Relaxed surfaces of ZrTe2 (Fd-3m)

Miller indices refer to the conventional cell with roughly a = 11.6 Å. A slab's termination, or an adsorbate's site, needn't be the most stable one. Unless it was free, the lattice is the bulk crystal's, which may come from another functional.

A (100) slab with H added as an adsorbate (1 H, 16 Te and 8 Zr atoms), relaxed in RPBE with the first 12 atoms held:
25
Lattice="8.3106 0 0 0 8.3106 0 0 0 23.8258" pbc="T T F"
Te 2.078 2.168 5.979
Te 2.078 6.143 5.979
Te 6.233 2.191 6.232
Te 6.233 6.12 6.232
Zr 0.157 4.155 6.591
Zr 3.999 4.155 6.591
Zr 6.233 1.994 9.145
Zr 6.233 6.317 9.145
Te 0.037 0 9.189
Te 4.119 0 9.189
Te 4.175 4.155 9.381
Te 8.291 4.155 9.381
Te 2.079 2.077 11.982
Te 2.079 6.234 11.982
Zr 4.269 0 12.097
Zr 8.191 0 12.07
Te 6.236 2.115 12.169
Te 6.236 6.196 12.169
Zr 2.034 2.038 14.734
Zr 2.034 6.272 14.734
Te 0.031 0 15.123
Te 4.097 0 15.12
H 5.319 4.155 15.29
Te 0.3 4.155 15.596
Te 3.778 4.155 16.001

A (100) slab with H added as an adsorbate (1 H, 16 Te and 8 Zr atoms), relaxed in RPBE with the first 12 atoms held:
25
Lattice="8.3106 0 0 0 8.3106 0 0 0 23.8258" pbc="T T F"
Te 2.078 2.168 5.979
Te 2.078 6.143 5.979
Te 6.233 2.191 6.232
Te 6.233 6.12 6.232
Zr 0.157 4.155 6.591
Zr 3.999 4.155 6.591
Zr 6.233 1.994 9.145
Zr 6.233 6.317 9.145
Te 0.037 0 9.189
Te 4.119 0 9.189
Te 4.175 4.155 9.381
Te 8.291 4.155 9.381
Te 2.076 2.078 11.962
Te 2.076 6.232 11.962
Zr 4.268 0 12.099
Zr 8.197 0 12.082
Te 6.234 2.111 12.168
Te 6.234 6.199 12.168
Zr 2.028 2.069 14.713
Zr 2.028 6.241 14.713
Te 0.045 0 15.112
Te 4.064 0 15.129
Te 4.226 4.155 15.339
Te 0.35 4.155 15.676
H 3.846 4.155 16.977

A (100) slab (16 Te and 8 Zr atoms), relaxed in RPBE with the first 12 atoms held:
24
Lattice="8.3106 0 0 0 8.3106 0 0 0 23.8258" pbc="T T F"
Te 2.078 2.168 5.979
Te 2.078 6.143 5.979
Te 6.233 2.191 6.232
Te 6.233 6.12 6.232
Zr 0.157 4.155 6.591
Zr 3.999 4.155 6.591
Zr 6.233 1.994 9.145
Zr 6.233 6.317 9.145
Te 0.037 0 9.189
Te 4.119 0 9.189
Te 4.175 4.155 9.381
Te 8.291 4.155 9.381
Te 2.078 2.056 11.938
Te 2.078 6.255 11.938
Te 6.233 2.113 12.133
Te 6.233 6.198 12.133
Zr 4.237 0 12.166
Zr 8.226 0 12.164
Zr 2.075 2.233 14.73
Zr 2.075 6.078 14.73
Te 0.11 0 15.078
Te 4.042 0 15.077
Te 0.082 4.155 15.321
Te 4.065 4.155 15.332
